Relaxed structures: R-3c Fe2O3(0001) on P63/mmc SrIn2P2(0001)

3 cells of Fe2O3(0001) on 4 of SrIn2P2(0001), with [1-100] along [11-20]; the film is strained by −5.0% and −5.0% in the plane and +3.4% along its normal. The learned potential PET-MAD placed the film on the substrate, for up to three pairs of terminations. DFT then relaxed up to 6 Å on each side of the interface, with the rest of the substrate held and the rest of the film rigid, and the same atoms of each slab alone.

The interface (60 Fe, 24 In, 90 O, 24 P and 12 Sr atoms), relaxed in r2SCAN+rVV10:
210
Lattice="8.2152 0 0 -4.1076 7.1145 0 0 0 61.44" pbc="T T F"
In 2.053 1.188 6.582
In 6.161 1.188 6.582
In 0 4.745 6.582
In 4.107 4.745 6.582
P 0 2.374 7.794
P 4.108 2.374 7.794
P -2.054 5.932 7.794
P 2.054 5.932 7.794
Sr 0 0.002 9.722
Sr 4.108 0.002 9.722
Sr -2.054 3.559 9.722
Sr 2.054 3.559 9.722
P 2.054 1.186 11.705
P 6.161 1.186 11.705
P 0 4.743 11.705
P 4.108 4.743 11.705
In 0 2.372 12.839
In 4.108 2.372 12.839
In -2.054 5.929 12.839
In 2.054 5.929 12.839
In 0 2.372 15.618
In 4.108 2.372 15.618
In -2.054 5.929 15.618
In 2.054 5.929 15.618
P 2.054 1.186 16.752
P 6.161 1.186 16.752
P 0 4.743 16.752
P 4.108 4.743 16.752
Sr 0 0 18.698
Sr 4.108 0 18.698
Sr -2.054 3.557 18.698
Sr 2.054 3.557 18.698
P 0 2.372 20.645
P 4.108 2.372 20.645
P -2.054 5.929 20.645
P 2.054 5.929 20.645
In 2.054 1.186 21.779
In 6.161 1.186 21.779
In 0 4.743 21.779
In 4.108 4.743 21.779
In 2.054 1.186 24.558
In 6.161 1.186 24.558
In 0 4.743 24.558
In 4.108 4.743 24.558
P 0 2.372 25.693
P 4.108 2.372 25.693
P -2.054 5.929 25.693
P 2.054 5.929 25.693
Sr 6.176 3.527 27.6
Sr 2.047 3.558 27.552
Sr -0.004 0.014 27.698
Sr 0.002 7.103 27.676
P 0.005 4.634 29.299
P 4.14 4.713 29.452
P 2.045 1.244 29.677
P 6.28 1.085 30.172
In -1.884 5.759 30.479
In 4.03 2.499 30.704
In 1.931 5.594 30.707
In 0.45 1.591 31.647
Fe 5.933 1.448 32.581
O 4.354 2.36 32.816
Fe 1.861 4.131 32.886
Fe -2.258 6.177 32.97
O 0.383 0.119 33.306
O 1.744 2.315 33.278
O -0.829 2.361 33.274
O 0.38 4.849 33.531
O -0.852 7.092 33.531
O 1.762 7.057 33.514
O -2.385 4.517 33.56
O 3.337 4.758 33.613
Fe 3.277 1.658 34.296
Fe -0.893 3.881 34.466
Fe 3.187 6.391 34.499
Fe 0.533 1.58 34.825
Fe 0.43 6.34 34.843
Fe 4.582 4.055 34.938
O 7.363 0.746 35.838
O 1.949 0.874 35.81
O 4.499 0.913 35.777
O 3.21 3.078 35.786
O 0.399 3.191 35.83
O 6.028 3.225 35.863
O -0.881 5.433 35.888
O 4.497 5.647 35.905
O 1.908 5.652 35.892
Fe 5.96 1.586 36.765
Fe 1.841 3.98 36.753
Fe -2.225 6.38 36.788
Fe 3.229 1.625 37.3
Fe -0.889 3.979 37.344
Fe 3.224 6.349 37.355
O 5.952 0.175 38.244
O -1.006 2.318 38.245
O 4.726 2.337 38.244
O 1.844 2.547 38.244
O 0.618 4.709 38.244
O 3.102 4.689 38.245
O -2.264 4.918 38.244
O -3.489 7.08 38.244
O -1.006 7.061 38.245
Fe 0.485 1.611 39.157
Fe 4.593 3.982 39.157
Fe 0.485 6.354 39.157
Fe 5.962 1.61 39.699
Fe 1.854 3.982 39.699
Fe -2.253 6.353 39.699
O 4.604 0.674 40.61
O 1.721 0.883 40.612
O 7.452 0.903 40.611
O 0.496 3.045 40.61
O 3.345 3.275 40.611
O 5.829 3.254 40.612
O 4.604 5.417 40.61
O -0.763 5.646 40.611
O 1.721 5.626 40.612
Fe 3.224 1.61 41.5
Fe -0.884 3.982 41.5
Fe 3.224 6.353 41.5
Fe 0.486 1.61 42.076
Fe 4.594 3.981 42.076
Fe 0.486 6.353 42.076
O 3.213 0.175 42.963
O 1.988 2.337 42.964
O 4.471 2.318 42.964
O -0.894 2.547 42.963
O -2.12 4.709 42.964
O 0.364 4.689 42.964
O 3.213 4.918 42.963
O -3.744 7.061 42.964
O 1.988 7.08 42.964
Fe 5.962 1.611 43.876
Fe 1.854 3.982 43.876
Fe -2.253 6.354 43.876
Fe 3.224 1.61 44.418
Fe -0.884 3.982 44.418
Fe 3.224 6.353 44.418
O 1.866 0.674 45.33
O 4.714 0.903 45.33
O 7.198 0.883 45.332
O 5.973 3.045 45.33
O 0.606 3.275 45.33
O 3.091 3.254 45.332
O 1.866 5.417 45.33
O -1.017 5.626 45.332
O 4.714 5.646 45.33
Fe 0.486 1.61 46.219
Fe 4.593 3.982 46.219
Fe 0.486 6.353 46.219
Fe 5.963 1.61 46.795
Fe 1.855 3.981 46.795
Fe -2.252 6.353 46.795
O 0.475 0.175 47.683
O -0.751 2.337 47.683
O 1.733 2.318 47.684
O 4.582 2.547 47.683
O -2.375 4.689 47.684
O 3.357 4.709 47.683
O 0.475 4.918 47.683
O -0.751 7.08 47.683
O 1.733 7.061 47.684
Fe 3.224 1.611 48.596
Fe -0.884 3.982 48.596
Fe 3.224 6.354 48.596
Fe 0.485 1.61 49.138
Fe 4.593 3.982 49.138
Fe 0.485 6.353 49.138
O 7.343 0.674 50.049
O 1.975 0.903 50.05
O 3.235 3.045 50.049
O 6.083 3.275 50.05
O -0.873 5.417 50.049
O 1.975 5.646 50.05
O 4.46 0.883 50.051
O 0.352 3.254 50.051
O 4.46 5.626 50.051
Fe 5.962 1.61 50.941
Fe 1.854 3.982 50.941
Fe -2.253 6.353 50.941
Fe 3.224 1.609 51.466
Fe -0.883 3.981 51.466
Fe 3.224 6.352 51.466
O 5.946 0.135 52.368
O -0.968 2.332 52.368
O 4.695 2.361 52.367
O 1.839 2.506 52.368
O 0.587 4.733 52.367
O 3.14 4.703 52.368
O -2.269 4.878 52.368
O -3.52 7.104 52.367
O -0.967 7.075 52.368
Fe 0.485 1.61 53.419
Fe 4.593 3.981 53.419
Fe 0.486 6.353 53.419
Fe 5.962 1.61 53.715
Fe 1.855 3.982 53.715
Fe -2.253 6.353 53.715
O 4.688 0.699 54.713
O 1.702 0.797 54.719
O 7.388 0.962 54.714
O 0.581 3.071 54.713
O 5.81 3.168 54.719
O 3.28 3.333 54.714
O 4.688 5.442 54.713
O 1.702 5.54 54.719
O -0.827 5.705 54.714
Fe 3.224 1.61 54.973
Fe -0.884 3.981 54.973
Fe 3.224 6.353 54.973

The strained slab of R-3c Fe2O3(0001) alone (60 Fe and 90 O atoms), relaxed in r2SCAN+rVV10:
150
Lattice="8.2152 0 0 -4.1076 7.1145 0 0 0 35.84" pbc="T T F"
Fe 5.969 1.602 6.689
Fe 1.861 3.973 6.689
Fe -2.246 6.345 6.689
O 3.337 0.023 7.236
O 0.437 0.111 7.235
O 1.811 2.299 7.235
O -0.771 2.394 7.236
O 4.545 2.482 7.235
O -2.296 4.67 7.235
O 3.337 4.766 7.236
O 0.437 4.854 7.235
O 1.812 7.042 7.235
Fe 3.231 1.602 8.248
Fe -0.877 3.973 8.248
Fe 3.231 6.345 8.248
Fe 0.493 1.602 8.584
Fe 4.6 3.974 8.584
Fe 0.493 6.345 8.584
O 7.357 0.717 9.624
O 4.51 0.842 9.624
O 1.934 0.874 9.624
O 3.25 3.089 9.624
O 0.402 3.213 9.624
O 6.042 3.246 9.624
O -0.858 5.46 9.624
O 1.934 5.617 9.624
O 4.51 5.585 9.624
Fe 5.97 1.602 10.54
Fe 1.862 3.973 10.541
Fe -2.246 6.345 10.541
Fe 3.232 1.602 11.111
Fe -0.876 3.974 11.111
Fe 3.231 6.345 11.11
O 5.959 0.167 12.017
O -0.998 2.31 12.017
O 4.733 2.329 12.017
O 1.851 2.539 12.017
O 0.625 4.701 12.017
O 3.109 4.681 12.017
O -2.256 4.91 12.017
O -3.482 7.072 12.017
O -0.998 7.053 12.017
Fe 0.492 1.603 12.929
Fe 4.6 3.974 12.929
Fe 0.492 6.346 12.929
Fe 5.969 1.602 13.472
Fe 1.862 3.974 13.472
Fe -2.246 6.345 13.472
O 4.611 0.666 14.383
O 1.728 0.875 14.385
O 7.459 0.895 14.383
O 0.504 3.037 14.383
O 5.836 3.246 14.385
O 3.352 3.267 14.383
O 4.611 5.409 14.383
O -0.756 5.638 14.383
O 1.728 5.618 14.385
Fe 3.231 1.602 15.272
Fe -0.876 3.974 15.272
Fe 3.231 6.345 15.272
Fe 0.493 1.602 15.848
Fe 4.601 3.974 15.848
Fe 0.493 6.345 15.848
O 3.22 0.167 16.736
O 1.995 2.329 16.736
O 4.478 2.31 16.737
O -0.887 2.539 16.736
O -2.113 4.701 16.736
O 0.371 4.681 16.737
O 3.22 4.91 16.736
O -3.737 7.053 16.737
O 1.995 7.072 16.736
Fe 5.969 1.603 17.649
Fe 1.861 3.974 17.649
Fe -2.246 6.346 17.649
Fe 3.231 1.602 18.191
Fe -0.877 3.974 18.191
Fe 3.231 6.345 18.191
O 1.873 0.666 19.102
O 4.721 0.895 19.103
O 7.205 0.875 19.105
O 5.98 3.037 19.102
O 3.098 3.246 19.105
O 0.613 3.267 19.103
O 1.873 5.409 19.102
O -1.01 5.618 19.105
O 4.721 5.638 19.103
Fe 0.493 1.602 19.992
Fe 4.6 3.974 19.992
Fe 0.493 6.345 19.992
Fe 5.97 1.602 20.568
Fe 1.863 3.974 20.568
Fe -2.245 6.345 20.568
O 0.482 0.167 21.456
O -0.744 2.329 21.456
O 1.74 2.31 21.456
O 4.59 2.539 21.456
O -2.368 4.681 21.456
O 3.364 4.701 21.456
O 0.482 4.91 21.456
O -0.744 7.072 21.456
O 1.74 7.053 21.456
Fe 3.231 1.603 22.368
Fe -0.877 3.974 22.368
Fe 3.231 6.346 22.368
Fe 0.492 1.602 22.91
Fe 4.6 3.974 22.91
Fe 0.492 6.345 22.91
O 7.35 0.666 23.822
O 1.982 0.895 23.822
O 4.467 0.875 23.824
O 3.242 3.037 23.822
O 0.359 3.246 23.824
O 6.09 3.267 23.822
O -0.866 5.409 23.822
O 1.983 5.638 23.822
O 4.467 5.618 23.824
Fe 5.969 1.602 24.714
Fe 1.861 3.974 24.714
Fe -2.246 6.345 24.714
Fe 3.232 1.601 25.238
Fe -0.876 3.973 25.238
Fe 3.232 6.344 25.238
O 5.953 0.127 26.14
O -0.96 2.324 26.14
O 4.702 2.353 26.14
O 1.846 2.498 26.14
O 0.594 4.725 26.14
O 3.147 4.695 26.14
O -2.262 4.87 26.14
O -3.513 7.097 26.14
O -0.96 7.067 26.14
Fe 0.493 1.602 27.191
Fe 4.6 3.974 27.191
Fe 0.493 6.345 27.191
Fe 5.969 1.603 27.487
Fe 1.862 3.974 27.487
Fe -2.246 6.346 27.487
O 4.695 0.691 28.486
O 1.709 0.789 28.491
O 7.395 0.954 28.486
O 0.588 3.063 28.486
O 5.817 3.16 28.491
O 3.288 3.325 28.486
O 4.695 5.434 28.486
O 1.709 5.532 28.491
O -0.82 5.697 28.486
Fe 3.231 1.602 28.745
Fe -0.877 3.973 28.745
Fe 3.231 6.345 28.745
